Relaxed structures: Pbam Pb3O4(100) on R-3c AlF3(10-14)

2 cells of Pb3O4(100) on 2 of AlF3(10-14), with [001] along [20-2-1]; the film is strained by +0.7% and −3.0% in the plane and +0.7% along its normal. The learned potential PET-MAD placed the film on the substrate, for up to three pairs of terminations. DFT then relaxed up to 6 Å on each side of the interface, with the rest of the substrate held and the rest of the film rigid, and the same atoms of each slab alone.

The interface (32 Al, 96 F, 56 O and 42 Pb atoms), relaxed in r2SCAN+rVV10:
226
Lattice="0 6.9255 0 -9.5902 0 0 0 0 57.6" pbc="T T F"
F -7.95 1.26 6.947
F -3.155 1.26 6.947
F -6.472 4.708 6.926
F -1.677 4.708 6.926
Al -7.239 1.037 8.416
Al -2.444 1.037 8.416
Al -7.151 4.495 8.411
Al -2.356 4.495 8.411
F -6.693 2.757 8.515
F -1.898 2.757 8.515
F -7.683 6.22 8.514
F -2.888 6.22 8.514
F -5.718 0.62 9.274
F -0.922 0.62 9.274
F -8.667 4.078 9.274
F -3.872 4.078 9.274
F -8.187 1.332 9.884
F -3.392 1.332 9.884
F -6.195 4.795 9.874
F -1.4 4.795 9.874
Al -4.818 0.869 10.842
Al -0.022 0.869 10.842
Al -9.569 4.331 10.84
Al -4.774 4.331 10.84
F -5.299 2.608 10.862
F -0.504 2.608 10.862
F -9.09 6.071 10.862
F -4.295 6.071 10.862
F -6.269 0.449 11.807
F -1.473 0.449 11.807
F -8.12 3.911 11.808
F -3.325 3.911 11.808
F -8.658 1.129 12.358
F -3.863 1.129 12.358
F -5.729 4.591 12.356
F -0.934 4.591 12.356
Al -7.193 0.713 13.335
Al -2.398 0.713 13.335
F -6.708 2.445 13.335
F -1.913 2.445 13.335
Al -7.193 4.176 13.335
Al -2.398 4.176 13.335
F -7.677 5.907 13.335
F -2.882 5.907 13.335
F -5.752 0.306 14.331
F -0.957 0.306 14.331
F -8.634 3.769 14.331
F -3.839 3.769 14.331
F -8.149 0.977 14.835
F -3.354 0.977 14.835
F -6.236 4.44 14.835
F -1.441 4.44 14.835
Al -4.795 0.571 15.83
Al 0 0.571 15.83
F -5.28 2.302 15.83
F -0.484 2.302 15.83
Al -4.795 4.033 15.83
Al 0 4.033 15.83
F -9.106 5.765 15.83
F -4.311 5.765 15.83
F -6.236 0.164 16.825
F -1.441 0.164 16.825
F -8.149 3.627 16.825
F -3.354 3.627 16.825
F -8.634 0.835 17.329
F -3.839 0.835 17.329
F -5.752 4.298 17.329
F -0.957 4.298 17.329
Al -7.193 0.428 18.324
Al -2.398 0.428 18.324
F -6.708 2.159 18.324
F -1.913 2.159 18.324
Al -7.193 3.891 18.324
Al -2.398 3.891 18.324
F -7.677 5.622 18.324
F -2.882 5.622 18.324
F -5.752 0.021 19.319
F -0.957 0.021 19.319
F -8.634 3.484 19.319
F -3.839 3.484 19.319
F -8.149 0.692 19.823
F -3.354 0.692 19.823
F -6.236 4.155 19.823
F -1.441 4.155 19.823
Al -4.795 0.285 20.819
Al 0 0.285 20.819
F -5.28 2.017 20.819
F -0.484 2.017 20.819
Al -4.795 3.748 20.819
Al 0 3.748 20.819
F -9.106 5.479 20.819
F -4.311 5.479 20.819
F -8.125 3.309 21.739
F -6.24 6.818 21.848
F -1.457 6.77 21.762
F -3.346 3.385 21.867
F -3.819 0.524 22.33
F -8.682 0.566 22.336
F -5.771 3.995 22.329
F -0.92 4.038 22.338
Al -7.281 0.137 23.349
Al -2.322 0.133 23.279
F -6.752 1.858 23.331
F -1.853 1.873 23.281
Al -7.27 3.587 23.269
F -7.738 5.327 23.256
Al -2.299 3.607 23.376
F -2.836 5.327 23.381
F -8.734 3.17 24.183
F -0.887 6.655 24.245
F -3.76 3.165 24.347
F -5.836 6.597 24.334
F -3.279 0.458 24.77
F -6.326 3.911 24.777
F -8.189 0.353 24.901
F -1.405 3.792 24.956
Al -4.715 0.036 25.623
F -5.373 1.704 25.573
Al -4.896 3.433 25.628
F -4.477 5.193 25.745
F -8.994 5.124 25.809
F -0.58 1.669 25.916
Al -9.391 3.345 25.897
Al -0.114 6.812 25.911
F -7.867 2.693 26.423
F -1.641 6.19 26.569
F -4.19 3.209 27.145
F -4.295 0.212 27.246
O -9.154 0.109 27.68
O -0.077 3.588 27.759
O -6.552 5.247 28.108
O -6.438 1.762 28.366
Pb -8.466 1.846 28.836
Pb -1.996 0.121 28.936
Pb -8.505 5.291 28.889
Pb -2 3.578 28.982
Pb -5.541 3.56 29.327
Pb -5.558 0.001 29.372
O -0.763 1.839 29.886
O -0.826 5.331 29.89
O -7.781 3.569 30.08
O -7.783 0.052 30.153
O -2.909 0.077 31.381
O -2.908 3.54 31.41
O -5.711 1.807 31.55
O -5.737 5.255 31.604
Pb -0.773 0.072 32.406
Pb -0.769 3.535 32.436
Pb -3.799 1.8 32.509
Pb -3.799 5.271 32.513
Pb -6.892 0.078 32.573
Pb -6.858 3.522 32.623
O -1.909 1.809 33.517
O -1.909 5.272 33.517
O -4.656 0.07 33.609
O -4.656 3.533 33.609
O -9.448 0.065 34.81
O -9.448 3.527 34.81
O -6.701 1.805 34.906
O -6.701 5.268 34.906
Pb -2.03 0.074 35.874
Pb -8.583 1.803 35.922
Pb -2.03 3.537 35.874
Pb -8.583 5.266 35.922
Pb -5.546 0.072 35.972
Pb -5.546 3.534 35.972
O -0.873 1.798 36.944
O -0.873 5.261 36.944
O -7.718 0.077 37.038
O -7.718 3.54 37.038
O -2.922 0.082 38.238
O -2.922 3.545 38.238
O -5.67 1.802 38.331
O -5.67 5.265 38.331
Pb -0.753 0.075 39.3
Pb -0.753 3.538 39.3
Pb -6.828 0.077 39.395
Pb -3.789 1.806 39.352
Pb -6.828 3.539 39.395
Pb -3.789 5.269 39.352
O -1.909 1.809 40.371
O -1.909 5.272 40.371
O -4.656 0.07 40.463
O -4.656 3.533 40.463
O -9.448 0.065 41.664
O -9.448 3.527 41.664
O -6.701 1.805 41.76
O -6.701 5.268 41.76
Pb -2.03 0.074 42.727
Pb -2.03 3.537 42.727
Pb -5.546 0.072 42.825
Pb -8.583 1.803 42.776
Pb -5.546 3.534 42.825
Pb -8.583 5.266 42.776
O -0.873 1.798 43.797
O -0.873 5.261 43.797
O -7.718 0.077 43.892
O -7.718 3.54 43.892
O -2.922 0.082 45.092
O -2.922 3.545 45.092
O -5.67 1.802 45.185
O -5.67 5.265 45.185
Pb -6.836 0.075 46.23
Pb -0.728 0.077 46.173
Pb -3.782 1.81 46.19
Pb -6.836 3.538 46.23
Pb -0.728 3.54 46.173
Pb -3.782 5.273 46.19
O -1.905 1.808 47.213
O -1.905 5.27 47.213
O -4.659 0.074 47.31
O -4.659 3.537 47.31
O -9.453 0.077 48.527
O -9.453 3.54 48.527
O -6.651 1.802 48.597
O -6.651 5.264 48.597
Pb -1.912 0.078 49.545
Pb -1.912 3.541 49.545
Pb -5.537 0.069 49.586
Pb -5.537 3.531 49.586
Pb -8.547 1.806 49.736
Pb -8.547 5.269 49.736
O -0.906 1.809 50.57
O -0.906 5.272 50.57
O -7.611 0.074 50.663
O -7.611 3.537 50.663

The strained slab of Pbam Pb3O4(100) alone (56 O and 42 Pb atoms), relaxed in r2SCAN+rVV10:
98
Lattice="0 6.9255 0 -9.5902 0 0 0 0 35.84" pbc="T T F"
O -0.197 3.367 6.621
O -0.197 6.83 6.62
O -3.05 1.636 6.711
O -3.05 5.099 6.711
Pb -1.121 1.635 7.566
Pb -1.121 5.098 7.565
Pb -7.721 3.366 7.653
Pb -4.068 3.368 7.738
Pb -7.722 6.829 7.652
Pb -4.068 6.83 7.739
O -8.805 1.635 8.675
O -8.805 5.098 8.675
O -2.027 3.367 8.767
O -2.028 6.83 8.768
O -6.817 3.367 9.96
O -6.817 6.83 9.959
O -4.062 1.634 10.065
O -4.062 5.097 10.065
Pb -8.981 3.37 11.026
Pb -8.981 6.832 11.026
Pb -5.944 1.635 11.072
Pb -2.899 3.365 11.119
Pb -5.944 5.097 11.072
Pb -2.899 6.828 11.12
O -7.83 1.64 12.087
O -7.83 5.103 12.087
O -5.083 3.364 12.179
O -5.083 6.827 12.179
O -0.291 3.358 13.38
O -0.291 6.821 13.38
O -3.038 1.636 13.476
O -3.038 5.099 13.476
Pb -7.709 3.368 14.443
Pb -7.709 6.831 14.443
Pb -1.156 1.634 14.492
Pb -4.192 3.366 14.541
Pb -1.156 5.097 14.492
Pb -4.192 6.828 14.541
O -8.866 1.63 15.513
O -8.866 5.092 15.513
O -2.021 3.371 15.607
O -2.021 6.834 15.607
O -6.817 3.376 16.808
O -6.817 6.839 16.808
O -4.069 1.633 16.9
O -4.069 5.096 16.9
Pb -5.95 1.637 17.921
Pb -8.986 3.369 17.869
Pb -5.95 5.1 17.921
Pb -8.986 6.832 17.869
Pb -2.911 3.371 17.965
Pb -2.911 6.833 17.965
O -7.83 1.64 18.941
O -7.83 5.103 18.941
O -5.083 3.364 19.032
O -5.083 6.827 19.032
O -0.291 3.358 20.233
O -0.291 6.821 20.233
O -3.038 1.636 20.329
O -3.038 5.099 20.329
Pb -1.156 1.634 21.346
Pb -7.709 3.368 21.297
Pb -1.156 5.097 21.346
Pb -7.709 6.831 21.297
Pb -4.192 3.366 21.395
Pb -4.192 6.828 21.395
O -8.866 1.63 22.367
O -8.866 5.092 22.367
O -2.021 3.371 22.461
O -2.021 6.834 22.461
O -6.817 3.376 23.661
O -6.817 6.839 23.661
O -4.069 1.633 23.754
O -4.069 5.096 23.754
Pb -9.011 3.371 24.743
Pb -9.011 6.834 24.743
Pb -5.957 1.641 24.76
Pb -2.903 3.369 24.799
Pb -5.957 5.104 24.76
Pb -2.903 6.832 24.799
O -7.834 1.639 25.782
O -7.834 5.101 25.782
O -5.08 3.368 25.88
O -5.08 6.831 25.88
O -0.286 3.371 27.097
O -0.286 6.834 27.097
O -3.088 1.633 27.166
O -3.088 5.096 27.166
Pb -7.827 3.372 28.115
Pb -7.827 6.835 28.115
Pb -4.202 3.362 28.156
Pb -4.202 6.825 28.156
Pb -1.192 1.637 28.305
Pb -1.192 5.1 28.305
O -8.833 1.64 29.14
O -8.833 5.103 29.14
O -2.128 3.368 29.232
O -2.128 6.831 29.232

The interface (32 Al, 96 F, 56 O and 42 Pb atoms), relaxed in r2SCAN+rVV10:
226
Lattice="0 6.9255 0 -9.5902 0 0 0 0 57.6" pbc="T T F"
F -7.792 1.222 6.946
F -2.997 1.222 6.946
F -6.761 4.644 6.883
F -1.966 4.644 6.883
Al -7.208 1.036 8.47
Al -2.413 1.036 8.47
Al -7.195 4.487 8.455
Al -2.4 4.487 8.455
F -6.686 2.762 8.587
F -1.89 2.762 8.587
F -7.676 6.228 8.591
F -2.881 6.228 8.591
F -5.689 0.614 9.32
F -0.893 0.614 9.32
F -8.694 4.067 9.321
F -3.899 4.067 9.321
F -8.18 1.339 9.927
F -3.385 1.339 9.927
F -6.201 4.794 9.901
F -1.406 4.794 9.901
Al -4.806 0.865 10.889
Al -0.011 0.865 10.889
F -5.294 2.599 10.919
F -0.499 2.599 10.919
Al -9.583 4.33 10.884
Al -4.788 4.33 10.884
F -9.085 6.067 10.907
F -4.29 6.067 10.907
F -6.263 0.437 11.851
F -1.468 0.437 11.851
F -8.127 3.915 11.859
F -3.332 3.915 11.859
F -8.654 1.125 12.402
F -3.859 1.125 12.402
F -5.745 4.593 12.393
F -0.95 4.593 12.393
Al -7.193 0.713 13.38
Al -2.398 0.713 13.38
F -6.708 2.445 13.38
F -1.913 2.445 13.38
Al -7.193 4.176 13.38
Al -2.398 4.176 13.38
F -7.677 5.907 13.38
F -2.882 5.907 13.38
F -5.752 0.306 14.375
F -0.957 0.306 14.375
F -8.634 3.769 14.375
F -3.839 3.769 14.375
F -8.149 0.977 14.879
F -3.354 0.977 14.879
F -6.236 4.44 14.879
F -1.441 4.44 14.879
Al -4.795 0.571 15.874
Al 0 0.571 15.874
F -5.28 2.302 15.874
F -0.484 2.302 15.874
Al -4.795 4.033 15.874
Al 0 4.033 15.874
F -9.106 5.765 15.874
F -4.311 5.765 15.874
F -6.236 0.164 16.87
F -1.441 0.164 16.87
F -8.149 3.627 16.87
F -3.354 3.627 16.87
F -8.634 0.835 17.374
F -3.839 0.835 17.374
F -5.752 4.298 17.374
F -0.957 4.298 17.374
Al -7.193 0.428 18.369
Al -2.398 0.428 18.369
F -6.708 2.159 18.369
F -1.913 2.159 18.369
Al -7.193 3.891 18.369
Al -2.398 3.891 18.369
F -7.677 5.622 18.369
F -2.882 5.622 18.369
F -5.752 0.021 19.364
F -0.957 0.021 19.364
F -8.634 3.484 19.364
F -3.839 3.484 19.364
F -8.149 0.692 19.868
F -3.354 0.692 19.868
F -6.236 4.155 19.868
F -1.441 4.155 19.868
Al -4.795 0.285 20.863
Al 0 0.285 20.863
F -5.28 2.017 20.863
F -0.484 2.017 20.863
Al -4.795 3.748 20.863
Al 0 3.748 20.863
F -9.106 5.479 20.863
F -4.311 5.479 20.863
F -8.126 3.314 21.782
F -1.458 6.765 21.802
F -3.342 3.374 21.903
F -6.247 6.825 21.89
F -3.81 0.531 22.364
F -8.678 0.573 22.374
F -5.775 3.994 22.37
F -0.915 4.036 22.382
Al -2.321 0.132 23.321
F -1.856 1.872 23.318
Al -7.273 3.59 23.312
F -7.74 5.331 23.295
Al -7.285 0.141 23.393
F -6.757 1.862 23.376
Al -2.3 3.607 23.417
F -2.839 5.326 23.425
F -8.735 3.169 24.225
F -0.88 6.662 24.28
F -3.76 3.166 24.39
F -5.84 6.597 24.373
F -3.277 0.453 24.813
F -6.331 3.909 24.821
F -8.193 0.36 24.945
F -1.405 3.787 24.996
F -5.378 1.701 25.613
Al -4.717 0.033 25.661
Al -4.899 3.43 25.67
F -4.48 5.19 25.787
F -0.587 1.669 25.949
Al -9.392 3.344 25.941
F -8.999 5.125 25.858
Al -0.118 6.814 25.951
F -7.86 2.698 26.455
F -1.639 6.193 26.617
F -4.193 3.208 27.187
F -4.298 0.21 27.284
O -9.16 0.106 27.72
O -0.081 3.591 27.801
O -6.554 5.248 28.153
O -6.437 1.761 28.409
Pb -8.466 1.847 28.876
Pb -8.508 5.29 28.934
Pb -2.001 0.127 28.977
Pb -2.004 3.583 29.022
Pb -5.557 0.002 29.415
Pb -5.542 3.56 29.369
O -0.766 1.847 29.927
O -0.833 5.337 29.936
O -7.779 3.569 30.125
O -7.78 0.052 30.194
O -2.913 0.077 31.424
O -2.908 3.54 31.453
O -5.708 1.81 31.596
O -5.736 5.253 31.647
Pb -0.777 0.073 32.45
Pb -0.771 3.535 32.482
Pb -6.887 0.078 32.613
Pb -3.798 1.801 32.555
Pb -3.8 5.271 32.558
Pb -6.854 3.523 32.666
O -1.909 1.809 33.562
O -1.909 5.272 33.562
O -4.657 0.071 33.653
O -4.657 3.533 33.653
O -9.449 0.065 34.855
O -9.449 3.528 34.855
O -6.701 1.805 34.95
O -6.701 5.268 34.95
Pb -2.03 0.075 35.918
Pb -2.03 3.538 35.918
Pb -5.547 0.072 36.016
Pb -8.583 1.803 35.967
Pb -5.547 3.535 36.016
Pb -8.583 5.266 35.967
O -0.874 1.799 36.988
O -0.874 5.262 36.988
O -7.719 0.077 37.082
O -7.719 3.54 37.082
O -2.923 0.083 38.282
O -2.923 3.546 38.282
O -5.671 1.802 38.375
O -5.671 5.265 38.375
Pb -0.754 0.076 39.344
Pb -0.754 3.538 39.344
Pb -6.828 0.077 39.44
Pb -3.789 1.806 39.396
Pb -6.828 3.54 39.44
Pb -3.789 5.269 39.396
O -1.909 1.809 40.415
O -1.909 5.272 40.415
O -4.657 0.071 40.507
O -4.657 3.533 40.507
O -9.449 0.065 41.708
O -9.449 3.528 41.708
O -6.701 1.805 41.804
O -6.701 5.268 41.804
Pb -2.03 0.075 42.772
Pb -8.583 1.803 42.82
Pb -2.03 3.538 42.772
Pb -8.583 5.266 42.82
Pb -5.547 0.072 42.87
Pb -5.547 3.535 42.87
O -0.874 1.799 43.842
O -0.874 5.262 43.842
O -7.719 0.077 43.936
O -7.719 3.54 43.936
O -2.923 0.083 45.136
O -2.923 3.546 45.136
O -5.671 1.802 45.229
O -5.671 5.265 45.229
Pb -0.729 0.077 46.218
Pb -3.782 1.81 46.234
Pb -0.729 3.54 46.218
Pb -3.782 5.273 46.234
Pb -6.836 0.075 46.274
Pb -6.836 3.538 46.274
O -1.905 1.808 47.257
O -1.905 5.271 47.257
O -4.659 0.074 47.355
O -4.659 3.537 47.355
O -9.453 0.077 48.572
O -6.651 1.802 48.641
O -9.453 3.54 48.572
O -6.651 5.265 48.641
Pb -5.537 0.069 49.631
Pb -1.913 0.078 49.589
Pb -5.537 3.532 49.631
Pb -1.913 3.541 49.589
Pb -8.548 1.806 49.78
Pb -8.548 5.269 49.78
O -0.906 1.81 50.614
O -0.906 5.272 50.614
O -7.611 0.074 50.707
O -7.611 3.537 50.707

The interface (32 Al, 96 F, 56 O and 42 Pb atoms), relaxed in r2SCAN+rVV10:
226
Lattice="0 6.9255 0 -9.5902 0 0 0 0 57.6" pbc="T T F"
F -7.52 1.108 6.786
F -2.725 1.108 6.786
F -6.388 4.782 7.023
F -1.593 4.782 7.023
Al -7.21 1 8.397
Al -2.415 1 8.397
F -6.756 2.754 8.517
F -1.961 2.754 8.517
Al -7.179 4.502 8.453
Al -2.384 4.502 8.453
F -7.77 6.205 8.537
F -2.975 6.205 8.537
F -5.715 0.606 9.292
F -0.92 0.606 9.292
F -8.71 4.073 9.291
F -3.915 4.073 9.291
F -8.21 1.327 9.844
F -3.415 1.327 9.844
F -6.23 4.785 9.923
F -1.435 4.785 9.923
Al -4.813 0.862 10.856
Al -0.018 0.862 10.856
F -5.307 2.594 10.875
F -0.512 2.594 10.875
Al -9.578 4.321 10.867
Al -4.783 4.321 10.867
F -9.1 6.06 10.888
F -4.305 6.06 10.888
F -6.276 0.455 11.824
F -1.481 0.455 11.824
F -8.109 3.909 11.825
F -3.314 3.909 11.825
F -8.633 1.135 12.354
F -3.838 1.135 12.354
F -5.738 4.587 12.38
F -0.943 4.587 12.38
Al -7.193 0.713 13.36
Al -2.398 0.713 13.36
F -6.708 2.445 13.36
F -1.913 2.445 13.36
Al -7.193 4.176 13.36
Al -2.398 4.176 13.36
F -7.677 5.907 13.36
F -2.882 5.907 13.36
F -5.752 0.306 14.355
F -0.957 0.306 14.355
F -8.634 3.769 14.355
F -3.839 3.769 14.355
F -8.149 0.977 14.859
F -3.354 0.977 14.859
F -6.236 4.44 14.859
F -1.441 4.44 14.859
Al -4.795 0.571 15.854
Al 0 0.571 15.854
F -5.28 2.302 15.854
F -0.484 2.302 15.854
Al -4.795 4.033 15.854
Al 0 4.033 15.854
F -9.106 5.765 15.854
F -4.311 5.765 15.854
F -6.236 0.164 16.849
F -1.441 0.164 16.849
F -8.149 3.627 16.849
F -3.354 3.627 16.849
F -8.634 0.835 17.353
F -3.839 0.835 17.353
F -5.752 4.298 17.353
F -0.957 4.298 17.353
Al -7.193 0.428 18.349
Al -2.398 0.428 18.349
F -6.708 2.159 18.349
F -1.913 2.159 18.349
Al -7.193 3.891 18.349
Al -2.398 3.891 18.349
F -7.677 5.622 18.349
F -2.882 5.622 18.349
F -5.752 0.021 19.344
F -0.957 0.021 19.344
F -8.634 3.484 19.344
F -3.839 3.484 19.344
F -8.149 0.692 19.848
F -3.354 0.692 19.848
F -6.236 4.155 19.848
F -1.441 4.155 19.848
Al -4.795 0.285 20.843
Al 0 0.285 20.843
F -5.28 2.017 20.843
F -0.484 2.017 20.843
Al -4.795 3.748 20.843
Al 0 3.748 20.843
F -9.106 5.479 20.843
F -4.311 5.479 20.843
F -8.138 3.305 21.767
F -6.231 6.835 21.846
F -3.357 3.358 21.902
F -1.395 6.787 21.901
F -8.639 0.617 22.293
F -5.777 4.001 22.329
F -3.803 0.52 22.374
F -0.932 4.015 22.364
F -7.737 5.355 23.219
Al -7.263 0.164 23.304
Al -7.279 3.62 23.282
Al -2.331 0.132 23.407
F -6.735 1.897 23.362
F -1.865 1.869 23.38
Al -2.328 3.608 23.407
F -2.846 5.331 23.395
F -8.735 3.277 24.238
F -5.853 6.657 24.346
F -3.768 3.175 24.427
F -1.036 6.61 24.563
F -8.255 0.362 24.728
F -6.317 3.991 24.746
F -3.328 0.461 24.904
F -1.429 3.85 24.972
Al -4.812 0.032 25.696
Al -4.943 3.552 25.681
F -4.282 5.225 25.659
F -0.488 1.72 25.846
F -5.222 1.784 25.756
Al -9.494 3.416 25.938
Al -9.499 0.022 26.044
F -9.097 5.184 25.991
F -7.889 3.017 26.515
F -8.123 0.45 27.072
F -5.481 6.72 27.222
F -5.422 3.716 27.292
O -0.938 6.75 27.562
O -0.484 3.426 27.744
O -3.303 1.64 28.185
O -3.296 5.054 28.363
Pb -1.305 1.585 28.859
Pb -7.83 3.291 28.89
Pb -1.312 5.09 28.985
Pb -7.597 6.714 29.262
Pb -4.239 3.316 29.431
Pb -4.201 6.825 29.403
O -8.963 1.526 29.803
O -9.014 5.069 29.944
O -2.004 3.282 30.187
O -2.014 6.851 30.216
O -6.807 3.367 31.544
O -6.823 6.838 31.584
O -4.014 1.624 31.703
O -4.022 5.094 31.672
Pb -8.921 3.377 32.533
Pb -8.969 6.839 32.633
Pb -5.918 1.643 32.663
Pb -2.843 3.358 32.66
Pb -5.916 5.09 32.66
Pb -2.861 6.82 32.681
O -7.813 1.64 33.659
O -7.813 5.103 33.659
O -5.066 3.364 33.751
O -5.066 6.827 33.751
O -3.021 1.636 35.048
O -0.274 3.359 34.952
O -3.021 5.099 35.048
O -0.274 6.821 34.952
Pb -7.692 3.368 36.016
Pb -7.692 6.831 36.016
Pb -1.139 1.634 36.064
Pb -4.175 3.366 36.114
Pb -1.139 5.097 36.064
Pb -4.175 6.828 36.114
O -8.849 1.63 37.086
O -8.849 5.093 37.086
O -2.004 3.371 37.18
O -2.004 6.834 37.18
O -6.8 3.376 38.38
O -6.8 6.839 38.38
O -4.052 1.633 38.473
O -4.052 5.096 38.473
Pb -8.969 3.369 39.441
Pb -8.969 6.832 39.441
Pb -5.933 1.637 39.493
Pb -2.894 3.371 39.537
Pb -5.933 5.1 39.493
Pb -2.894 6.833 39.537
O -7.813 1.64 40.513
O -7.813 5.103 40.513
O -5.066 3.364 40.605
O -5.066 6.827 40.605
O -0.274 3.359 41.806
O -0.274 6.821 41.806
O -3.021 1.636 41.901
O -3.021 5.099 41.901
Pb -1.139 1.634 42.918
Pb -7.692 3.368 42.869
Pb -1.139 5.097 42.918
Pb -7.692 6.831 42.869
Pb -4.175 3.366 42.967
Pb -4.175 6.828 42.967
O -8.849 1.63 43.939
O -8.849 5.093 43.939
O -2.004 3.371 44.033
O -2.004 6.834 44.033
O -6.8 3.376 45.234
O -6.8 6.839 45.234
O -4.052 1.633 45.326
O -4.052 5.096 45.326
Pb -5.94 1.641 46.332
Pb -8.994 3.371 46.315
Pb -5.94 5.104 46.332
Pb -8.994 6.834 46.315
Pb -2.886 3.369 46.371
Pb -2.886 6.832 46.371
O -7.817 1.639 47.354
O -7.817 5.102 47.354
O -5.063 3.368 47.452
O -5.063 6.831 47.452
O -3.071 1.633 48.739
O -0.269 3.371 48.669
O -3.071 5.096 48.739
O -0.269 6.834 48.669
Pb -7.809 3.372 49.687
Pb -4.185 3.362 49.728
Pb -7.809 6.835 49.687
Pb -4.185 6.825 49.728
Pb -1.175 1.637 49.878
Pb -1.175 5.1 49.878
O -8.816 1.64 50.712
O -8.816 5.103 50.712
O -2.111 3.368 50.805
O -2.111 6.831 50.805
